Relaxed structures from a DFT study of the aqueous equilibrium [TaO(OH)3(H2O)2] + HSO3⁻ + H⁺ ⇌ [Ta(SO3)(OH)3(H2O)] + 2 H2O; ligand, in any protonation state: sulfite

They can include metastable forms and fragments. Learned potentials proposed many of the starting structures.

A dissolved species (5 H, 7 O, 1 S and 1 Ta atoms, singlet), relaxed in B3LYP-D4 in a continuum of water:
14
pbc="F F F"
Ta -0.234 0.328 0.442
O 0.571 1.138 -1.326
S -0.177 0.229 -2.411
O -1.047 -0.507 -1.246
O -1.101 1.085 -3.167
O 1.224 1.095 1.392
O 1.313 -1.306 -0.013
O -1.527 1.663 0.817
O -0.973 -1.018 1.59
H 2.163 1.208 1.178
H 0.98 -2.204 -0.18
H 2.034 -1.399 0.633
H -2.481 1.646 0.639
H -0.745 -1.958 1.652

A dissolved species (7 H, 8 O, 1 S and 1 Ta atoms, singlet), relaxed in B3LYP-D4 in a continuum of water:
17
pbc="F F F"
Ta 0.427 -0.671 -0.324
O -0.391 2.147 1.956
S 0.129 0.905 2.635
O -0.238 -0.263 1.489
O 1.632 0.914 2.598
O 2.18 -0.192 0.209
O -0.072 1.494 -0.566
O 0.537 -2.571 -0.199
O 0.573 -0.533 -2.235
O -1.781 -0.893 -0.681
H 2.251 0.232 1.11
H -0.751 1.747 -1.212
H -0.29 1.932 0.311
H -0.05 -3.235 -0.592
H 0.359 0.177 -2.858
H -2.119 -0.728 -1.578
H -2.395 -0.463 -0.062

A dissolved species (7 H, 8 O, 1 S and 1 Ta atoms, singlet), relaxed in B3LYP-D4 in a continuum of water:
17
pbc="F F F"
Ta -0.609 -0.604 0.338
O -0.412 3.874 -0.031
S 0.17 2.616 -0.515
O -0.708 1.446 0.063
O 1.506 2.433 0.426
O -0.097 -2.463 0.414
O -1.506 -0.493 2.022
O -2.155 -0.907 -0.745
O 1.269 -0.132 0.816
O 0.361 -0.515 -1.739
H 1.614 1.446 0.621
H 0.77 -2.811 0.668
H -1.086 -0.475 2.896
H -2.379 -0.958 -1.685
H 2.007 -0.751 0.704
H -0.058 -1.014 -2.459
H 1.314 -0.693 -1.795

A dissolved species with 12 outer waters (29 H, 19 O, 1 S and 1 Ta atoms, singlet), relaxed in B3LYP-D4 in a continuum of water:
50
pbc="F F F"
Ta -0.875 1.292 0.169
O -0.078 2.262 -1.569
S -0.941 1.559 -2.715
O -1.807 0.734 -1.62
O -1.833 2.572 -3.3
O 0.593 1.945 1.16
O 0.534 -0.353 -0.455
O -2.134 2.627 0.608
O -1.681 -0.094 1.208
H 1.573 2.138 0.97
H 0.111 -1.172 -0.839
H 1.097 -0.67 0.32
H -3.123 2.613 0.424
H -1.468 -1.077 1.284
O -1.283 -2.69 1.31
H -1.058 -2.825 0.363
H -0.483 -2.999 1.799
O -0.64 -2.577 -1.379
H -0.172 -3.202 -1.952
H -1.495 -2.353 -1.833
O -4.458 -0.24 0.818
H -4.594 -0.86 0.086
H -3.483 -0.222 0.955
O 2.06 -1.142 1.556
H 1.819 -0.553 2.314
H 2.951 -0.849 1.253
O 2.888 -0.045 -2.015
H 2.941 -0.691 -2.735
H 2.008 -0.178 -1.597
O 3.082 2.456 0.65
H 3.586 1.612 0.666
H 3.013 2.67 -0.314
O 1.209 0.58 3.518
H 0.438 0.221 3.982
H 0.839 1.155 2.814
O 2.627 2.749 -2.057
H 2.853 1.809 -2.223
H 1.653 2.712 -1.932
O -4.724 2.395 0.167
H -4.745 1.417 0.331
H -4.931 2.502 -0.774
O 4.269 -0.068 0.354
H 3.952 -0.152 -0.577
H 5.205 -0.316 0.352
O 1.064 -3.47 2.557
H 1.433 -4.266 2.146
H 1.576 -2.717 2.174
O -2.947 -1.633 -2.416
H -2.689 -0.734 -2.108
H -3.732 -1.869 -1.898

A dissolved species with 12 outer waters (29 H, 19 O, 1 S and 1 Ta atoms, singlet), relaxed in B3LYP-D4 in a continuum of water:
50
pbc="F F F"
Ta -0.501 1.293 -0.131
O 0.374 2.468 -1.703
S -0.216 1.715 -2.969
O -1.161 0.781 -2.012
O -1.11 2.634 -3.686
O 0.865 2.071 0.955
O 1.119 -0.195 -0.635
O -1.938 2.401 0.349
O -1.172 -0.205 0.893
H 1.696 2.468 0.568
H 0.799 -1.024 -1.091
H 1.556 -0.521 0.215
H -2.296 2.644 1.26
H -0.742 -1.108 0.987
O 0.15 -2.499 -1.625
H 0.597 -3.037 -2.295
H -0.768 -2.326 -1.961
O -3.858 -2.355 -4.556
H -3.306 -2.135 -3.768
H -3.458 -3.159 -4.92
O 2.879 3.134 -0.475
H 3.33 2.315 -0.785
H 2.179 3.257 -1.144
O 4.821 -0.607 0.88
H 5.338 -1.391 0.64
H 4.549 -0.203 0.022
O 3.721 0.63 -1.337
H 2.796 0.303 -1.308
H 4.021 0.504 -2.25
O -2.73 2.868 2.804
H -2.395 2.027 3.202
H -3.692 2.843 2.92
O 2.222 -1.093 1.605
H 1.96 -0.472 2.328
H 3.193 -0.982 1.462
O -2.34 -1.695 -2.344
H -1.996 -0.776 -2.387
H -2.864 -1.7 -1.506
O 1.286 0.798 3.4
H 0.36 0.593 3.647
H 1.178 1.371 2.61
O -0.061 -2.61 1.144
H 0.026 -2.795 0.184
H 0.832 -2.298 1.402
O -1.553 0.494 3.547
H -2.046 -0.176 4.044
H -1.508 0.16 2.62
O -3.605 -1.36 0.093
H -2.817 -0.903 0.463
H -3.717 -2.148 0.646

A dissolved species with 12 outer waters (31 H, 20 O, 1 S and 1 Ta atoms, singlet), relaxed in B3LYP-D4 in a continuum of water:
53
pbc="F F F"
Ta -0.99 -0.856 1.034
O -0.229 3.644 1.117
S -0.138 2.396 0.338
O -0.951 1.309 1.06
O 1.426 1.882 0.723
O -0.955 -2.758 0.687
O -0.437 -0.882 2.829
O -2.874 -0.758 1.212
O 0.87 -0.624 0.268
O -1.493 -0.467 -1.135
H 1.423 0.882 0.568
H -0.121 -3.301 0.743
H 0.47 -0.799 3.276
H -3.648 -0.505 0.635
H 1.029 -0.675 -0.703
H -2.209 -1.05 -1.522
H -0.725 -0.468 -1.766
O 1.945 -0.667 3.859
H 2.155 0.291 3.731
H 2.425 -1.132 3.136
O 3.068 3.218 -1.085
H 4.027 3.091 -1.024
H 2.678 2.671 -0.368
O -4.836 -0.109 -0.484
H -4.567 -0.808 -1.119
H -4.406 0.698 -0.847
O 0.825 -0.41 -2.46
H 1.079 -1.047 -3.144
H 1.159 0.48 -2.755
O 1.768 5.541 0.019
H 2.321 4.853 -0.406
H 1.057 5.029 0.447
O -3.042 -4.094 -0.418
H -2.255 -3.676 0.016
H -2.706 -4.905 -0.829
O 1.297 -4.209 0.959
H 1.604 -4.609 0.131
H 1.962 -3.509 1.169
O 1.724 2.024 -3.196
H 2.237 2.469 -2.48
H 0.983 2.623 -3.38
O -3.132 1.876 -1.463
H -2.45 1.175 -1.413
H -3.221 2.069 -2.409
O -3.485 -1.992 -2.032
H -3.375 -2.849 -1.539
H -3.534 -2.217 -2.973
O 2.319 2.023 3.39
H 2.021 2.072 2.456
H 3.238 2.331 3.377
O 2.812 -1.985 1.567
H 3.682 -1.843 1.164
H 2.173 -1.439 1.037

A dissolved species with 12 outer waters (31 H, 20 O, 1 S and 1 Ta atoms, singlet), relaxed in B3LYP-D4 in a continuum of water:
53
pbc="F F F"
Ta -1.542 -1.358 1.557
O -2.284 2.65 0.544
S -1.109 1.927 1.097
O -1.662 0.722 1.907
O -0.655 2.906 2.336
O -1.079 -3.145 0.965
O -2.405 -1.78 3.23
O -3.151 -1.203 0.539
O 0.31 -1.087 2.251
O -0.588 -0.641 -0.29
H 0.117 2.427 2.775
H -0.119 -3.352 0.833
H -1.929 -1.987 4.049
H -3.458 -0.535 -0.128
H 0.979 -1.746 1.978
H -1.005 -0.737 -1.186
H 0.404 -0.65 -0.384
O -3.674 0.733 -1.28
H -3.202 1.462 -0.834
H -3.029 0.33 -1.896
O 1.222 1.262 3.271
H 2.137 1.408 2.985
H 0.96 0.378 2.895
O -2.234 -3.523 -1.601
H -1.827 -3.44 -0.708
H -1.738 -4.231 -2.039
O -1.103 4.167 -1.563
H -1.715 3.742 -0.929
H -0.357 4.454 -0.982
O -0.366 1.916 -2.938
H -0.633 2.734 -2.445
H -0.927 1.209 -2.582
O 2.064 -0.675 -0.545
H 2.2 0.008 -1.249
H 2.44 -0.28 0.257
O 0.854 4.77 0.331
H 0.385 4.528 1.147
H 1.543 4.065 0.235
O 1.619 -3.174 0.77
H 1.923 -2.523 0.111
H 2.327 -3.855 0.854
O -1.874 -1.017 -2.603
H -2.05 -1.966 -2.366
H -1.366 -1.037 -3.428
O 2.182 1.401 -2.271
H 1.25 1.593 -2.57
H 2.749 1.488 -3.051
O 3.527 -5.132 1.109
H 4.35 -4.794 1.498
H 3.808 -5.56 0.284
O 2.706 2.756 0.078
H 2.482 2.103 0.76
H 2.542 2.291 -0.777
